Relaxed structures from a DFT study of these cases:
- a 2-atom Ti cluster on α-cristobalite SiO2(101) with 4.9 single silanols per nm²
- a single Ti adatom on α-cristobalite SiO2(101) with 4.9 single silanols per nm²
- a 3-atom Ti cluster on α-cristobalite SiO2(101) with 4.9 single silanols per nm²
- a 4-atom Ti cluster on α-cristobalite SiO2(101) with 4.9 single silanols per nm²
- a 5-atom Ti cluster on α-cristobalite SiO2(101) with 4.9 single silanols per nm²
- a 6-atom Ti cluster on α-cristobalite SiO2(101) with 4.9 single silanols per nm²

They can include metastable forms and reference structures, such as a clean host or a free molecule. Learned potentials proposed many of the starting structures, and made any amorphous part.

A slab (H16O64Si32Ti5, net moment 2 μB), relaxed in r2SCAN+rVV10 with the first 40 atoms held:
117
Lattice="12.8567 0 0 -2.0524 12.6918 0 0 0 26.8" pbc="T T F"
H 7.08 2.814 2
H 3.353 5.987 2
H -0.375 9.16 2
H 8.755 12.333 2
H 1.73 0.184 2.474
H 10.859 3.357 2.474
H 7.132 6.53 2.474
H 3.405 9.703 2.474
O 5.86 1.102 3.332
O 2.133 4.275 3.332
O 11.262 7.448 3.332
O 7.535 10.621 3.332
Si 6.589 2.542 3.355
Si 2.862 5.715 3.355
Si -0.866 8.888 3.355
Si 8.264 12.061 3.355
Si 2.254 0.294 3.843
O 9.267 0.518 3.774
Si 11.383 3.467 3.843
O 5.539 3.691 3.774
Si 7.656 6.64 3.843
O 1.812 6.864 3.774
Si 3.929 9.813 3.843
O 10.941 10.037 3.774
O 0 2.816 3.898
O 9.129 5.989 3.898
O 5.402 9.162 3.898
O 1.675 12.335 3.898
Si 5.232 0.017 4.345
O 2.383 1.84 4.29
Si 1.505 3.19 4.345
O 11.512 5.013 4.29
Si 10.634 6.363 4.345
O 7.785 8.186 4.29
Si 6.907 9.536 4.345
O 4.058 11.359 4.29
O 7.806 2.578 4.414
O 4.078 5.75 4.414
O 0.351 8.923 4.414
O 9.48 12.096 4.414
Si 5.377 4.897 4.847
Si 1.645 8.062 4.834
Si 9.104 1.722 4.853
O 10.411 2.668 4.865
O 6.685 5.84 4.865
O 2.951 9.015 4.862
Si 10.778 11.236 4.855
O -0.774 12.192 4.86
O 5.311 0.618 5.845
O 1.494 3.811 5.848
O 10.666 7.006 5.803
O 7.019 10.126 5.846
O 1.418 7.426 6.298
O 8.889 1.191 6.369
O 5.154 4.366 6.36
O 10.594 10.665 6.352
Si 4.718 0.305 7.307
O 9.389 5.262 7.347
Si 10.081 6.734 7.269
O 1.816 11.623 7.253
O 0.182 2.127 7.351
Si 0.963 3.566 7.358
O 5.702 8.451 7.381
Si 6.537 9.856 7.361
O 8.976 7.845 7.61
O 3.74 1.508 7.742
O 5.463 11.022 7.71
Si 1.572 8.022 7.784
Si 9.038 1.701 7.9
O 0.037 4.752 7.911
Si 5.311 4.906 7.878
Si 10.723 11.117 7.903
O 3.101 8.502 8.021
O 0.64 9.34 7.954
O 4.452 6.253 8.136
O 9.864 12.48 8.126
O 8.211 3.065 8.158
O 6.838 5.273 8.221
O 11.394 6.835 8.24
O 10.568 2.004 8.288
Si 4.54 7.85 8.326
Si 0.846 10.898 8.334
O -0.617 11.573 8.28
O 5.88 0.217 8.427
Si 12.047 1.374 8.39
O 2.216 3.501 8.381
Si 8.31 4.659 8.395
O 7.72 9.893 8.456
Si 3.536 2.694 8.805
O 10.287 9.862 8.837
Si 5.203 12.156 8.815
O 8.453 0.549 8.876
O 4.782 3.729 8.859
O 1.123 6.927 8.883
Si 8.792 8.726 9.025
Si -0.366 5.839 9.103
O 1.503 10.959 9.818
O 12.518 1.764 9.912
H 11.679 3.662 9.911
O 11.311 4.563 9.916
O 8.8 5.054 9.921
O 4.895 8.194 9.898
Ti 11.185 8.22 9.924
H 9.757 4.74 10.001
O 7.576 7.862 9.993
H 6.601 7.97 9.979
H 0.594 1.663 10.129
H 4.739 9.113 10.162
H 1.771 11.806 10.184
O 3.334 1.976 10.258
O 5.045 11.426 10.269
Ti 0.634 7.344 10.926
H 3.467 2.519 11.038
Ti 9.133 7.05 11.015
H 5.627 11.727 10.969
Ti 11.588 5.944 11.504
Ti 11.421 8.247 12.48

A slab (H16O64Si32Ti5, net moment 6 μB), relaxed in r2SCAN+rVV10 with the first 40 atoms held:
117
Lattice="12.8567 0 0 -2.0524 12.6918 0 0 0 26.8" pbc="T T F"
H 7.08 2.814 2
H 3.353 5.987 2
H -0.375 9.16 2
H 8.755 12.333 2
H 1.73 0.184 2.474
H 10.859 3.357 2.474
H 7.132 6.53 2.474
H 3.405 9.703 2.474
O 5.86 1.102 3.332
O 2.133 4.275 3.332
O 11.262 7.448 3.332
O 7.535 10.621 3.332
Si 6.589 2.542 3.355
Si 2.862 5.715 3.355
Si -0.866 8.888 3.355
Si 8.264 12.061 3.355
Si 2.254 0.294 3.843
O 9.267 0.518 3.774
Si 11.383 3.467 3.843
O 5.539 3.691 3.774
Si 7.656 6.64 3.843
O 1.812 6.864 3.774
Si 3.929 9.813 3.843
O 10.941 10.037 3.774
O 0 2.816 3.898
O 9.129 5.989 3.898
O 5.402 9.162 3.898
O 1.675 12.335 3.898
Si 5.232 0.017 4.345
O 2.383 1.84 4.29
Si 1.505 3.19 4.345
O 11.512 5.013 4.29
Si 10.634 6.363 4.345
O 7.785 8.186 4.29
Si 6.907 9.536 4.345
O 4.058 11.359 4.29
O 7.806 2.578 4.414
O 4.078 5.75 4.414
O 0.351 8.923 4.414
O 9.48 12.096 4.414
Si 9.113 1.727 4.833
Si 1.642 8.068 4.835
O 10.408 2.686 4.859
Si 5.378 4.887 4.85
O 6.671 5.862 4.864
O 2.955 9.015 4.868
Si 10.784 11.234 4.851
O -0.777 12.197 4.865
O 1.603 3.868 5.807
O 10.71 7.066 5.798
O 5.224 0.557 5.863
O 6.771 10.115 5.879
O 8.997 1.12 6.314
O 5.278 4.229 6.324
O 1.378 7.471 6.305
O 10.628 10.621 6.339
O 9.525 5.26 7.189
O 0.615 2.004 7.284
Si 1.175 3.512 7.318
Si 10.25 6.694 7.292
Si 4.89 0.357 7.433
O 3.649 6.869 7.429
Si 6.471 9.968 7.462
O 11.268 0.687 7.682
Si 9.785 1.312 7.716
Si 2.184 7.523 7.697
O 0.024 10.09 7.67
O 2.197 11.602 7.746
Si 5.957 4.401 7.787
O 0.051 4.567 7.796
O 9.18 7.78 7.829
O 5.667 8.578 7.805
Si -1.462 10.71 7.77
O 3.828 1.501 7.853
O 7.45 3.803 7.881
O 9.901 2.868 8.129
O 6.067 5.985 8.119
O 5.467 11.081 8.15
O 2.432 9.062 8.188
O 7.901 10.046 8.205
O -1.337 12.248 8.245
O 6.255 0.621 8.254
Si -0.108 0.943 8.267
O 2.42 3.654 8.338
Si 8.975 4.178 8.26
O 11.508 6.722 8.301
Si 4.983 7.15 8.313
Si 1.427 10.364 8.475
O 8.921 0.513 8.784
Si -0.084 5.841 8.786
O 1.283 6.715 8.774
Si 9.067 9.09 8.755
O 10.462 9.886 8.828
Si 3.664 2.759 8.851
O 5.011 3.657 8.859
Si 5.419 12.556 9.015
Ti 4.578 9.538 9.64
O -0.179 1.538 9.777
O 9.064 4.82 9.754
O 4.474 7.392 9.808
O 1.121 10.485 10.03
H 9.893 4.686 10.227
H 0.588 1.383 10.336
O -0.471 5.37 10.293
O 8.586 8.56 10.269
H 6.156 10.288 10.299
H 3.579 10.937 10.29
O 3.272 2.291 10.356
H 8.76 7.615 10.396
O 5.207 12.612 10.587
H 0.118 4.754 10.734
H 3.922 1.785 10.852
Ti 2.442 10.022 11.368
Ti 6.792 9.132 11.522
Ti 4.649 8.065 11.688
Ti 4.941 11.078 11.685
H 5.489 9.483 12.841

A slab (H16O64Si32Ti5, net moment 2 μB), relaxed in PBEsol with the first 40 atoms held:
117
Lattice="12.8567 0 0 -2.0524 12.6918 0 0 0 26.8" pbc="T T F"
H 7.08 2.814 2
H 3.353 5.987 2
H -0.375 9.16 2
H 8.755 12.333 2
H 1.73 0.184 2.474
H 10.859 3.357 2.474
H 7.132 6.53 2.474
H 3.405 9.703 2.474
O 5.86 1.102 3.332
O 2.133 4.275 3.332
O 11.262 7.448 3.332
O 7.535 10.621 3.332
Si 6.589 2.542 3.355
Si 2.862 5.715 3.355
Si -0.866 8.888 3.355
Si 8.264 12.061 3.355
Si 2.254 0.294 3.843
O 9.267 0.518 3.774
Si 11.383 3.467 3.843
O 5.539 3.691 3.774
Si 7.656 6.64 3.843
O 1.812 6.864 3.774
Si 3.929 9.813 3.843
O 10.941 10.037 3.774
O 0 2.816 3.898
O 9.129 5.989 3.898
O 5.402 9.162 3.898
O 1.675 12.335 3.898
Si 5.232 0.017 4.345
O 2.383 1.84 4.29
Si 1.505 3.19 4.345
O 11.512 5.013 4.29
Si 10.634 6.363 4.345
O 7.785 8.186 4.29
Si 6.907 9.536 4.345
O 4.058 11.359 4.29
O 7.806 2.578 4.414
O 4.078 5.75 4.414
O 0.351 8.923 4.414
O 9.48 12.096 4.414
Si 9.108 1.722 4.884
O 10.422 2.667 4.882
Si 5.384 4.902 4.877
O 6.694 5.846 4.878
Si 1.645 8.058 4.856
O 2.954 9.018 4.883
Si 10.783 11.233 4.868
O -0.769 12.198 4.88
O 5.237 0.64 5.845
O 1.533 3.81 5.838
O 10.576 7.038 5.786
O 7.017 10.172 5.829
O 1.43 7.418 6.338
O 8.927 1.253 6.445
O 5.216 4.458 6.442
O 10.638 10.651 6.378
Si 4.655 0.435 7.338
Si 0.916 3.651 7.322
Si 10.013 6.864 7.282
Si 6.483 9.967 7.339
O 0.179 2.188 7.42
O 5.632 8.567 7.376
O 1.833 11.7 7.434
O 9.433 5.354 7.504
O 8.863 7.973 7.541
O -0.093 4.871 7.625
O 5.422 11.173 7.617
O 3.639 1.643 7.707
Si 1.539 8.004 7.846
O 0.65 9.359 7.949
Si 10.736 11.111 7.936
Si 9.076 1.695 8.013
Si 5.408 4.949 7.992
O 11.437 7.137 8.089
O 9.898 12.495 8.096
O 3.063 8.447 8.159
O 8.332 3.091 8.337
O 4.599 6.325 8.313
O 5.881 0.472 8.397
O 2.147 3.706 8.384
O 6.934 5.224 8.442
Si 4.569 7.933 8.421
O 7.658 10.031 8.45
Si 0.863 10.889 8.447
O -0.62 11.538 8.426
Si 12.108 1.365 8.466
O 10.605 1.952 8.493
Si 8.462 4.683 8.639
Si 3.44 2.822 8.802
Si 5.104 12.237 8.788
O 4.747 3.779 8.925
Si -0.439 5.927 8.87
O 10.212 9.892 8.893
O 8.435 0.534 8.971
O 1.014 6.91 8.956
Si 8.715 8.83 8.991
Ti 11.038 8.12 9.897
O 4.951 8.457 9.949
O 1.569 10.968 9.93
O -0.169 1.611 10
O 7.49 8.065 10.039
H 0.802 1.653 10.12
O 9.026 5.055 10.133
H 6.496 8.253 10.078
H 4.811 9.429 10.088
O 3.103 2.097 10.237
O 4.705 11.39 10.15
H 3.74 11.448 10.331
H 1.101 10.432 10.607
Ti 11.047 5.279 10.816
Ti 8.975 6.985 10.788
H 11.741 2.615 10.926
H 3.409 2.543 11.04
Ti 0.219 6.98 11.131
H 10.205 2.795 11.244
O 11.072 3.22 11.375
Ti 10.964 7.292 12.403

A slab (H16O64Si32Ti5, net moment 2 μB), relaxed in rev-vdW-DF2 with the first 40 atoms held:
117
Lattice="12.8567 0 0 -2.0524 12.6918 0 0 0 26.8" pbc="T T F"
H 7.08 2.814 2
H 3.353 5.987 2
H -0.375 9.16 2
H 8.755 12.333 2
H 1.73 0.184 2.474
H 10.859 3.357 2.474
H 7.132 6.53 2.474
H 3.405 9.703 2.474
O 5.86 1.102 3.332
O 2.133 4.275 3.332
O 11.262 7.448 3.332
O 7.535 10.621 3.332
Si 6.589 2.542 3.355
Si 2.862 5.715 3.355
Si -0.866 8.888 3.355
Si 8.264 12.061 3.355
Si 2.254 0.294 3.843
O 9.267 0.518 3.774
Si 11.383 3.467 3.843
O 5.539 3.691 3.774
Si 7.656 6.64 3.843
O 1.812 6.864 3.774
Si 3.929 9.813 3.843
O 10.941 10.037 3.774
O 0 2.816 3.898
O 9.129 5.989 3.898
O 5.402 9.162 3.898
O 1.675 12.335 3.898
Si 5.232 0.017 4.345
O 2.383 1.84 4.29
Si 1.505 3.19 4.345
O 11.512 5.013 4.29
Si 10.634 6.363 4.345
O 7.785 8.186 4.29
Si 6.907 9.536 4.345
O 4.058 11.359 4.29
O 7.806 2.578 4.414
O 4.078 5.75 4.414
O 0.351 8.923 4.414
O 9.48 12.096 4.414
Si 9.103 1.717 4.871
O 10.42 2.666 4.894
Si 5.375 4.893 4.864
O 6.693 5.838 4.891
Si 1.645 8.052 4.875
O 2.953 9.017 4.873
Si 10.78 11.232 4.875
O -0.767 12.193 4.887
O 5.3 0.671 5.837
O 10.646 7.006 5.82
O 7.075 10.184 5.832
O 1.474 3.78 5.869
O 8.855 1.176 6.394
O 5.127 4.346 6.38
O 1.473 7.446 6.381
O 10.595 10.651 6.382
Si 4.719 0.385 7.319
O 9.29 5.179 7.27
Si 10.021 6.647 7.26
O 1.81 11.7 7.277
O 0.226 1.952 7.36
Si 0.902 3.46 7.358
O 5.888 8.412 7.351
Si 6.642 9.866 7.36
O 8.941 7.767 7.684
O 3.756 1.595 7.79
Si 1.759 8.165 7.829
O 3.293 8.764 7.821
O 5.503 10.978 7.751
Si 9.023 1.678 7.937
O -0.191 4.535 7.867
Si 5.241 4.963 7.886
O 0.695 9.409 7.92
Si 10.723 11.071 7.953
O 4.409 6.347 8.052
O 8.152 3.022 8.239
O 9.796 12.393 8.229
O 10.569 1.997 8.282
O 6.782 5.302 8.252
O 11.303 6.619 8.286
Si 4.623 7.943 8.256
O 5.928 0.272 8.401
Si 12.029 1.302 8.427
O 2.124 3.524 8.428
Si 8.238 4.636 8.394
Si 0.86 10.96 8.378
O -0.638 11.581 8.371
O 7.832 9.93 8.457
Si 5.208 12.14 8.822
O 8.487 0.507 8.944
Si 3.476 2.761 8.876
O 4.69 3.846 8.933
O 10.351 9.762 8.872
O 1.632 7.253 9.136
Si 8.87 8.729 9.068
Si -0.575 5.49 9.19
O 8.755 5.089 9.914
Ti 11.288 8.007 9.915
O 4.974 8.259 9.851
O 1.462 11.138 9.888
O 12.469 1.751 9.961
H 2.422 11.24 9.996
O 11.207 4.374 10.102
H 9.655 4.65 10.072
H 6.689 8.096 10.099
H 4.79 9.179 10.134
H 0.544 1.631 10.216
H 11.585 3.459 10.162
O 7.68 8.029 10.177
O 3.272 2.061 10.344
O 4.916 11.365 10.257
Ti 0.676 6.935 10.762
H 3.367 2.639 11.117
Ti 9.236 7.006 11.059
H 5.095 11.849 11.078
Ti 11.404 5.937 11.647
Ti 11.369 8.269 12.444

A slab (H16O64Si32Ti5, net moment 2 μB), relaxed in PBEsol with the first 40 atoms held:
117
Lattice="12.8567 0 0 -2.0524 12.6918 0 0 0 26.8" pbc="T T F"
H 7.08 2.814 2
H 3.353 5.987 2
H -0.375 9.16 2
H 8.755 12.333 2
H 1.73 0.184 2.474
H 10.859 3.357 2.474
H 7.132 6.53 2.474
H 3.405 9.703 2.474
O 5.86 1.102 3.332
O 2.133 4.275 3.332
O 11.262 7.448 3.332
O 7.535 10.621 3.332
Si 6.589 2.542 3.355
Si 2.862 5.715 3.355
Si -0.866 8.888 3.355
Si 8.264 12.061 3.355
Si 2.254 0.294 3.843
O 9.267 0.518 3.774
Si 11.383 3.467 3.843
O 5.539 3.691 3.774
Si 7.656 6.64 3.843
O 1.812 6.864 3.774
Si 3.929 9.813 3.843
O 10.941 10.037 3.774
O 0 2.816 3.898
O 9.129 5.989 3.898
O 5.402 9.162 3.898
O 1.675 12.335 3.898
Si 5.232 0.017 4.345
O 2.383 1.84 4.29
Si 1.505 3.19 4.345
O 11.512 5.013 4.29
Si 10.634 6.363 4.345
O 7.785 8.186 4.29
Si 6.907 9.536 4.345
O 4.058 11.359 4.29
O 7.806 2.578 4.414
O 4.078 5.75 4.414
O 0.351 8.923 4.414
O 9.48 12.096 4.414
Si 9.106 1.72 4.863
O 10.418 2.667 4.882
Si 5.379 4.899 4.862
O 6.694 5.839 4.881
Si 1.648 8.061 4.855
O 2.957 9.017 4.879
Si 10.78 11.236 4.867
O -0.767 12.191 4.876
O 10.65 7.025 5.799
O 5.303 0.599 5.864
O 1.489 3.801 5.862
O 7.037 10.121 5.854
O 1.438 7.439 6.341
O 8.878 1.187 6.384
O 5.154 4.393 6.394
O 10.581 10.689 6.38
Si 4.742 0.27 7.344
Si 10.103 6.711 7.278
O 1.849 11.573 7.316
O 0.25 2.083 7.415
Si 1 3.548 7.393
O 9.442 5.215 7.35
O 5.727 8.406 7.369
Si 6.565 9.817 7.373
O 8.968 7.798 7.638
O 5.476 10.981 7.728
O 3.755 1.467 7.801
Si 9.055 1.683 7.923
Si 5.355 4.9 7.927
Si 1.61 7.99 7.855
Si 10.733 11.108 7.946
O 0.052 4.71 7.972
O 3.141 8.477 8.107
O 0.665 9.304 8.07
O 8.222 3.042 8.223
O 11.467 6.825 8.181
O 9.885 12.472 8.242
O 10.592 2.009 8.283
O 6.892 5.275 8.253
O 4.501 6.239 8.271
O -0.6 11.547 8.325
O 2.283 3.522 8.391
Si 8.362 4.644 8.427
Si 4.603 7.848 8.396
Si 0.869 10.876 8.419
O 5.924 0.205 8.456
Si 12.07 1.379 8.452
O 7.741 9.858 8.483
Si 3.58 2.683 8.846
Si 5.242 12.12 8.839
O 8.504 0.511 8.909
O 4.857 3.692 8.899
O 10.291 9.827 8.857
O 1.169 6.875 8.956
Si -0.36 5.828 9.146
Si 8.838 8.698 9.057
O 8.895 5.053 9.944
Ti 11.241 8.163 9.881
O 5.03 8.283 9.938
O 1.499 10.981 9.918
O 12.478 1.845 9.985
H 11.745 3.616 10.019
O 11.349 4.526 9.999
H 9.882 4.71 10.002
O 7.663 7.896 10.115
H 6.672 8.048 10.118
H 0.561 1.767 10.23
H 4.881 9.233 10.151
O 3.348 2.001 10.322
O 5.089 11.369 10.296
H 1.719 11.861 10.267
Ti 9.256 6.978 10.978
Ti 0.59 7.325 10.974
H 5.662 11.695 11.006
H 3.555 2.56 11.087
Ti 11.505 5.984 11.493
Ti 11.331 8.343 12.364

A slab (H16O64Si32Ti5, net moment 2 μB), relaxed in rev-vdW-DF2 with the first 40 atoms held:
117
Lattice="12.8567 0 0 -2.0524 12.6918 0 0 0 26.8" pbc="T T F"
H 7.08 2.814 2
H 3.353 5.987 2
H -0.375 9.16 2
H 8.755 12.333 2
H 1.73 0.184 2.474
H 10.859 3.357 2.474
H 7.132 6.53 2.474
H 3.405 9.703 2.474
O 5.86 1.102 3.332
O 2.133 4.275 3.332
O 11.262 7.448 3.332
O 7.535 10.621 3.332
Si 6.589 2.542 3.355
Si 2.862 5.715 3.355
Si -0.866 8.888 3.355
Si 8.264 12.061 3.355
Si 2.254 0.294 3.843
O 9.267 0.518 3.774
Si 11.383 3.467 3.843
O 5.539 3.691 3.774
Si 7.656 6.64 3.843
O 1.812 6.864 3.774
Si 3.929 9.813 3.843
O 10.941 10.037 3.774
O 0 2.816 3.898
O 9.129 5.989 3.898
O 5.402 9.162 3.898
O 1.675 12.335 3.898
Si 5.232 0.017 4.345
O 2.383 1.84 4.29
Si 1.505 3.19 4.345
O 11.512 5.013 4.29
Si 10.634 6.363 4.345
O 7.785 8.186 4.29
Si 6.907 9.536 4.345
O 4.058 11.359 4.29
O 7.806 2.578 4.414
O 4.078 5.75 4.414
O 0.351 8.923 4.414
O 9.48 12.096 4.414
Si 9.105 1.718 4.87
O 10.419 2.669 4.892
Si 5.378 4.894 4.867
O 6.694 5.84 4.891
Si 1.646 8.057 4.857
O 2.958 9.015 4.888
Si 10.779 11.232 4.873
O -0.766 12.193 4.886
O 10.655 7.031 5.803
O 5.31 0.616 5.86
O 1.494 3.816 5.861
O 7.026 10.129 5.858
O 1.416 7.416 6.334
O 8.878 1.171 6.39
O 5.147 4.359 6.39
O 10.582 10.653 6.377
Si 4.719 0.294 7.332
O 9.408 5.228 7.341
Si 10.084 6.724 7.277
O 1.826 11.592 7.292
O 0.214 2.101 7.389
Si 0.973 3.565 7.385
O 5.706 8.419 7.383
Si 6.539 9.837 7.379
O 8.952 7.812 7.653
O 5.445 11.002 7.734
O 3.718 1.492 7.768
Si 1.575 8.004 7.837
Si 9.034 1.691 7.928
O 0.018 4.733 7.949
Si 5.317 4.899 7.92
Si 10.709 11.11 7.938
O 0.617 9.318 8.021
O 3.106 8.512 8.075
O 8.179 3.05 8.189
O 4.435 6.237 8.204
O 11.418 6.834 8.228
O 9.835 12.474 8.171
O 10.569 2.033 8.306
O 6.851 5.298 8.254
O -0.626 11.578 8.324
Si 12.045 1.376 8.431
O 2.239 3.534 8.412
Si 8.321 4.652 8.413
Si 4.552 7.846 8.374
Si 0.842 10.887 8.391
O 5.886 0.23 8.465
O 7.712 9.877 8.499
Si 3.542 2.685 8.845
O 8.476 0.525 8.922
O 4.819 3.699 8.909
O 10.275 9.846 8.877
Si 5.205 12.139 8.853
O 1.148 6.898 8.954
Si 8.809 8.713 9.075
Si -0.376 5.833 9.152
O 8.85 5.051 9.941
O 4.941 8.219 9.945
Ti 11.225 8.194 9.949
O 1.49 10.951 9.891
O 12.499 1.776 9.972
O 11.341 4.528 10.021
H 9.81 4.693 10.024
H 11.743 3.627 10.053
O 7.627 7.879 10.114
H 6.64 8.007 10.125
H 0.579 1.653 10.208
H 4.763 9.149 10.201
O 3.314 1.961 10.307
O 5.036 11.402 10.318
H 1.749 11.813 10.256
Ti 9.236 6.999 11.039
Ti 0.615 7.322 10.999
H 5.634 11.7 11.02
H 3.487 2.503 11.093
Ti 11.509 5.989 11.538
Ti 11.363 8.368 12.439

A slab (H16O64Si32Ti6, net moment 2 μB), relaxed in r2SCAN+rVV10 with the first 40 atoms held:
118
Lattice="12.8567 0 0 -2.0524 12.6918 0 0 0 26.8" pbc="T T F"
H 7.08 2.814 2
H 3.353 5.987 2
H -0.375 9.16 2
H 8.755 12.333 2
H 1.73 0.184 2.474
H 10.859 3.357 2.474
H 7.132 6.53 2.474
H 3.405 9.703 2.474
O 5.86 1.102 3.332
O 2.133 4.275 3.332
O 11.262 7.448 3.332
O 7.535 10.621 3.332
Si 6.589 2.542 3.355
Si 2.862 5.715 3.355
Si -0.866 8.888 3.355
Si 8.264 12.061 3.355
Si 2.254 0.294 3.843
O 9.267 0.518 3.774
Si 11.383 3.467 3.843
O 5.539 3.691 3.774
Si 7.656 6.64 3.843
O 1.812 6.864 3.774
Si 3.929 9.813 3.843
O 10.941 10.037 3.774
O 0 2.816 3.898
O 9.129 5.989 3.898
O 5.402 9.162 3.898
O 1.675 12.335 3.898
Si 5.232 0.017 4.345
O 2.383 1.84 4.29
Si 1.505 3.19 4.345
O 11.512 5.013 4.29
Si 10.634 6.363 4.345
O 7.785 8.186 4.29
Si 6.907 9.536 4.345
O 4.058 11.359 4.29
O 7.806 2.578 4.414
O 4.078 5.75 4.414
O 0.351 8.923 4.414
O 9.48 12.096 4.414
Si 9.101 1.718 4.849
Si 5.372 4.893 4.841
Si 1.648 8.067 4.826
Si 10.78 11.24 4.845
O 10.412 2.665 4.867
O 6.68 5.843 4.867
O 2.952 9.022 4.865
O -0.772 12.194 4.867
O 5.233 0.642 5.843
O 1.535 3.813 5.84
O 10.772 6.959 5.846
O 6.948 10.114 5.861
O 8.871 1.126 6.331
O 5.131 4.3 6.322
O 1.416 7.428 6.273
O 10.584 10.667 6.34
O 9.465 5.19 7.225
Si 0.993 3.578 7.34
Si 10.191 6.628 7.316
Si 6.388 9.823 7.35
Si 4.762 0.348 7.358
O 0.383 2.079 7.412
O 5.593 8.422 7.353
O 1.972 11.614 7.404
O 9.089 7.792 7.613
O 7.286 3.809 7.737
Si 2.029 7.582 7.745
O 11.015 0.651 7.772
Si 9.519 1.261 7.808
O 3.693 1.477 7.845
Si 5.82 4.454 7.775
O -0.049 4.704 7.781
O 3.488 6.875 7.814
Si -1.64 10.784 7.822
O 5.384 11.007 7.769
O -0.164 10.143 7.866
O 5.909 5.991 8.244
O 2.244 9.136 8.158
Si 12.483 0.993 8.345
O 9.622 2.8 8.277
Si 8.765 4.174 8.276
Si 4.962 7.302 8.328
O -1.563 12.316 8.331
O 6.015 0.417 8.368
O 2.27 3.672 8.383
O 7.609 9.774 8.43
Si 1.348 10.468 8.353
O 11.269 6.68 8.537
Si 8.961 8.954 8.719
O 8.608 0.439 8.849
Si 3.556 2.765 8.784
O 4.901 3.63 8.826
O 0.985 6.921 8.759
O 10.257 9.91 8.797
Si 5.232 12.211 8.845
Si -0.319 5.629 9.157
H 11.398 3.502 9.669
O 8.611 4.843 9.747
O 12.25 1.593 9.84
O 4.945 7.91 9.836
O 11.255 4.435 9.899
O 1.415 10.994 9.886
H 9.476 4.805 10.196
O 9.046 8.243 10.214
O 3.102 2.473 10.348
H 0.129 1.913 10.383
H 8.38 7.577 10.431
O 5.038 11.667 10.351
H 4.539 7.356 10.519
H 4.47 10.906 10.489
H 1.004 10.421 10.555
Ti 11.221 7.521 10.696
Ti 1.893 4.399 10.826
Ti 1.092 6.962 10.807
H 3.682 2.019 10.967
Ti -0.547 5.065 11.587
Ti -0.497 7.424 12.934
Ti 1.592 5.646 13.004

A slab (H16O64Si32Ti6, net moment 2 μB), relaxed in r2SCAN+rVV10 with the first 40 atoms held:
118
Lattice="12.8567 0 0 -2.0524 12.6918 0 0 0 26.8" pbc="T T F"
H 7.08 2.814 2
H 3.353 5.987 2
H -0.375 9.16 2
H 8.755 12.333 2
H 1.73 0.184 2.474
H 10.859 3.357 2.474
H 7.132 6.53 2.474
H 3.405 9.703 2.474
O 5.86 1.102 3.332
O 2.133 4.275 3.332
O 11.262 7.448 3.332
O 7.535 10.621 3.332
Si 6.589 2.542 3.355
Si 2.862 5.715 3.355
Si -0.866 8.888 3.355
Si 8.264 12.061 3.355
Si 2.254 0.294 3.843
O 9.267 0.518 3.774
Si 11.383 3.467 3.843
O 5.539 3.691 3.774
Si 7.656 6.64 3.843
O 1.812 6.864 3.774
Si 3.929 9.813 3.843
O 10.941 10.037 3.774
O 0 2.816 3.898
O 9.129 5.989 3.898
O 5.402 9.162 3.898
O 1.675 12.335 3.898
Si 5.232 0.017 4.345
O 2.383 1.84 4.29
Si 1.505 3.19 4.345
O 11.512 5.013 4.29
Si 10.634 6.363 4.345
O 7.785 8.186 4.29
Si 6.907 9.536 4.345
O 4.058 11.359 4.29
O 7.806 2.578 4.414
O 4.078 5.75 4.414
O 0.351 8.923 4.414
O 9.48 12.096 4.414
Si 5.371 4.894 4.839
Si 1.647 8.064 4.838
Si 9.098 1.718 4.85
O 10.411 2.663 4.869
O 6.68 5.842 4.868
O 2.953 9.018 4.862
Si 10.784 11.241 4.85
O -0.775 12.201 4.864
O 5.243 0.693 5.818
O 1.537 3.799 5.842
O 10.74 6.956 5.848
O 6.954 10.111 5.86
O 8.847 1.127 6.332
O 5.11 4.309 6.319
O 1.419 7.446 6.298
O 10.633 10.672 6.354
O 1.877 11.642 7.224
Si 4.676 0.373 7.29
Si 0.945 3.641 7.331
O 9.412 5.235 7.288
Si 10.148 6.672 7.322
O 5.554 8.424 7.327
Si 6.35 9.824 7.328
O 0.235 2.19 7.452
O 9.064 7.861 7.595
O -0.024 4.856 7.69
O 5.336 11.017 7.704
O 10.936 0.648 7.839
Si 9.443 1.263 7.829
O 3.613 1.505 7.776
O 7.247 3.831 7.752
Si 5.778 4.463 7.78
Si 1.984 7.648 7.791
O 3.433 6.92 7.912
Si -1.667 10.855 7.865
O 2.238 9.218 8.118
O -0.191 10.239 8.053
O 9.541 2.8 8.302
Si 8.717 4.197 8.32
O 5.85 5.999 8.258
Si 4.934 7.329 8.344
Si 1.367 10.561 8.328
O -1.606 12.406 8.307
O 5.889 0.399 8.356
Si 12.402 1.055 8.385
O 2.215 3.693 8.39
O 11.23 6.753 8.534
O 7.533 9.792 8.451
Si 8.918 9.007 8.717
O 8.489 0.434 8.842
Si 3.5 2.766 8.757
O 4.851 3.621 8.811
O 0.92 7.059 8.83
O 10.173 10.009 8.806
Si 5.116 12.2 8.783
Si -0.36 5.679 9.117
H 11.32 3.527 9.443
O 11.189 4.45 9.711
O 8.492 4.841 9.795
O 5.007 7.979 9.838
O 1.57 11.156 9.822
O 12.185 1.609 9.893
O 8.985 8.276 10.204
H 2.474 11.19 10.162
O 4.705 11.579 10.231
O 3.048 2.442 10.31
H 9.315 4.854 10.31
H -0.001 2.156 10.351
H 8.295 7.631 10.408
H 4.583 7.465 10.54
H 5.185 10.804 10.538
Ti 1.817 4.356 10.747
Ti 11.091 7.403 10.75
H 3.605 1.966 10.932
Ti 0.939 6.92 10.898
Ti -0.646 4.893 11.479
Ti 1.425 5.462 12.996
Ti -0.729 7.113 13.016
